Relaxed structures from a DFT study of these cases:
- S in place of one Ni atom 0.2 Å below the Al/Ni-terminated NiAl(110) surface
- S in place of one Ni atom 2.1 Å below the Al/Ni-terminated NiAl(110) surface
- S in place of one Ni atom 4.2 Å below the Al/Ni-terminated NiAl(110) surface

They can include metastable forms, forms that only their symmetry keeps from distorting, and reference structures, such as a clean host or a free molecule. Many lattices were held, and may come from another functional. Learned potentials proposed many of the starting structures, and made any amorphous part.

A slab (36 Al, 35 Ni and 1 S atoms), relaxed in rev-vdW-DF2 with the first 24 atoms held:
72
Lattice="8.6358 0 0 -2.8786 8.1419 0 0 0 23.7" pbc="T T F"
Ni 0 0 5.5
Al 6.237 0.678 5.5
Ni 3.838 1.357 5.5
Al 1.439 2.035 5.5
Ni -0.96 2.714 5.5
Al 5.277 3.392 5.5
Ni 2.879 4.071 5.5
Al 0.48 4.75 5.5
Ni -1.919 5.428 5.5
Al 4.318 6.106 5.5
Ni 1.919 6.785 5.5
Al -0.48 7.463 5.5
Al 4.318 0 7.535
Ni 1.919 0.678 7.535
Al -0.48 1.357 7.535
Ni 5.757 2.035 7.535
Al 3.358 2.714 7.535
Ni 0.959 3.392 7.535
Al -1.439 4.071 7.535
Ni 4.798 4.75 7.535
Al 2.399 5.428 7.535
Ni 0 6.106 7.535
Al -2.399 6.785 7.535
Ni 3.838 7.463 7.535
Ni 0.001 0.001 9.563
Al 6.239 0.676 9.567
Ni 3.84 1.355 9.555
Al 1.439 2.04 9.574
Ni -0.96 2.717 9.563
Al 5.276 3.39 9.567
Ni 2.88 4.075 9.569
Al 0.479 4.752 9.575
Ni 6.713 5.423 9.555
Al 4.317 6.11 9.568
Ni 1.917 6.782 9.557
Al -0.479 7.456 9.572
Al 4.315 0.002 11.594
Ni 1.927 0.662 11.589
Al -0.473 1.351 11.596
Ni 5.755 2.029 11.601
Al 3.358 2.705 11.597
Ni 0.947 3.414 11.625
Al -1.441 4.077 11.597
Ni 4.802 4.753 11.6
Al 2.393 5.432 11.6
Ni 0.003 6.1 11.641
Al -2.4 6.789 11.595
Ni 3.834 7.466 11.618
Al 6.251 0.685 13.626
Al 1.438 2.025 13.586
Ni -0.957 2.723 13.595
Al 5.269 3.382 13.621
Ni 2.876 4.069 13.6
Ni 6.705 5.44 13.617
Al 4.312 6.097 13.622
Ni 1.923 6.81 13.625
Ni 3.833 1.326 13.652
Al 0.464 4.808 13.736
Al -0.483 7.459 13.668
Ni 5.763 8.114 13.662
Ni 0.984 3.309 15.521
Ni 1.863 0.829 15.605
Ni 5.73 2.008 15.554
Ni 4.868 4.758 15.557
Ni 3.802 7.438 15.565
Al -1.419 4.026 15.692
Al 2.425 5.379 15.698
Al 8.102 1.352 15.773
Al 3.388 2.756 15.768
Al -2.384 6.769 15.758
Al 1.426 8.1 15.758
S -0.436 7.312 17.013

A slab (36 Al, 35 Ni and 1 S atoms), relaxed in rev-vdW-DF2 with the first 24 atoms held:
72
Lattice="8.6358 0 0 -2.8786 8.1419 0 0 0 23.7" pbc="T T F"
Ni 0 0 5.5
Al 6.237 0.678 5.5
Ni 3.838 1.357 5.5
Al 1.439 2.035 5.5
Ni -0.96 2.714 5.5
Al 5.277 3.392 5.5
Ni 2.879 4.071 5.5
Al 0.48 4.75 5.5
Ni -1.919 5.428 5.5
Al 4.318 6.106 5.5
Ni 1.919 6.785 5.5
Al -0.48 7.463 5.5
Al 4.318 0 7.535
Ni 1.919 0.678 7.535
Al -0.48 1.357 7.535
Ni 5.757 2.035 7.535
Al 3.358 2.714 7.535
Ni 0.959 3.392 7.535
Al -1.439 4.071 7.535
Ni 4.798 4.75 7.535
Al 2.399 5.428 7.535
Ni 0 6.106 7.535
Al -2.399 6.785 7.535
Ni 3.838 7.463 7.535
Ni 3.835 1.356 9.546
Ni 1.922 6.787 9.544
Ni -0.001 0 9.575
Al 6.233 0.679 9.579
Al 1.439 2.025 9.558
Ni -0.953 2.711 9.575
Al 5.281 3.385 9.559
Ni 2.879 4.069 9.587
Al 0.476 4.757 9.558
Ni 6.71 5.432 9.575
Al 4.318 6.115 9.557
Al -0.477 7.464 9.579
Ni 0.902 3.366 11.548
Ni 4.854 4.777 11.548
Ni 1.939 0.714 11.632
Al 8.131 1.338 11.603
Ni 5.712 2.045 11.632
Al 3.353 2.735 11.605
Al 7.194 4.07 11.6
Al 2.404 5.404 11.599
Ni 0.043 6.095 11.63
Al -2.373 6.806 11.604
Ni 3.819 7.428 11.627
Al 1.44 8.137 11.591
Ni 0.005 0.012 13.641
Ni 3.861 1.302 13.608
Al 1.444 2.016 13.643
Ni -0.903 2.713 13.629
Al 5.315 3.373 13.645
Al 0.413 4.769 13.642
Ni 6.653 5.425 13.63
Al 4.335 6.156 13.642
Ni 1.9 6.823 13.615
Al 6.249 0.684 13.66
Al -0.491 7.454 13.662
S 2.86 4.13 14.159
Ni 1.919 0.693 15.588
Ni 5.758 2.047 15.587
Ni 1.007 3.425 15.612
Ni 4.739 4.74 15.609
Ni -0.007 6.097 15.595
Ni 3.837 7.463 15.599
Al 4.317 0 15.751
Al -0.475 1.376 15.781
Al 7.189 4.074 15.77
Al 6.232 6.781 15.782
Al 3.406 2.585 16.103
Al 2.346 5.57 16.157

A slab (36 Al, 35 Ni and 1 S atoms), relaxed in rev-vdW-DF2 with the first 24 atoms held:
72
Lattice="8.6358 0 0 -2.8786 8.1419 0 0 0 23.7" pbc="T T F"
Ni 0 0 5.5
Al 6.237 0.678 5.5
Ni 3.838 1.357 5.5
Al 1.439 2.035 5.5
Ni -0.96 2.714 5.5
Al 5.277 3.392 5.5
Ni 2.879 4.071 5.5
Al 0.48 4.75 5.5
Ni -1.919 5.428 5.5
Al 4.318 6.106 5.5
Ni 1.919 6.785 5.5
Al -0.48 7.463 5.5
Al 4.318 0 7.535
Ni 1.919 0.678 7.535
Al -0.48 1.357 7.535
Ni 5.757 2.035 7.535
Al 3.358 2.714 7.535
Ni 0.959 3.392 7.535
Al -1.439 4.071 7.535
Ni 4.798 4.75 7.535
Al 2.399 5.428 7.535
Ni 0 6.106 7.535
Al -2.399 6.785 7.535
Ni 3.838 7.463 7.535
Al 5.293 3.365 9.526
Ni 2.825 4.047 9.524
Ni -1.86 5.452 9.527
Al 4.305 6.136 9.524
Al 6.24 0.679 9.585
Ni 3.849 1.39 9.592
Al 1.42 2.022 9.575
Ni 7.65 2.733 9.599
Al 0.483 4.75 9.578
Ni 1.947 6.769 9.597
Al -0.456 7.48 9.575
Ni 5.751 8.109 9.592
Ni 1.927 0.683 11.628
Al -0.461 1.366 11.624
Al 3.354 2.671 11.637
Ni 1.044 3.392 11.636
Al -1.361 4.049 11.639
S 4.806 4.761 11.565
Al 2.335 5.453 11.638
Ni -0.071 6.11 11.636
Al -2.376 6.838 11.638
Al 1.434 8.137 11.624
Ni 5.79 1.982 11.658
Ni 3.821 7.521 11.657
Ni 3.859 1.382 13.644
Ni -0.964 2.725 13.64
Ni 1.941 6.781 13.639
Ni 5.756 8.123 13.646
Al 6.246 0.681 13.722
Al 1.433 2.028 13.691
Ni 2.86 4.058 13.711
Al 0.49 4.752 13.695
Ni -1.877 5.448 13.714
Al -0.454 7.478 13.691
Al 5.307 3.355 13.765
Al 4.307 6.151 13.767
Ni 1.928 0.682 15.613
Ni 0.953 3.394 15.628
Ni 4.808 4.753 15.6
Ni 0.026 6.112 15.63
Ni 5.779 2.002 15.688
Ni 3.834 7.504 15.69
Al 4.315 0.001 15.832
Al -0.459 1.362 15.83
Al 3.368 2.715 15.827
Al -1.432 4.074 15.838
Al 2.411 5.431 15.836
Al -2.39 6.791 15.829
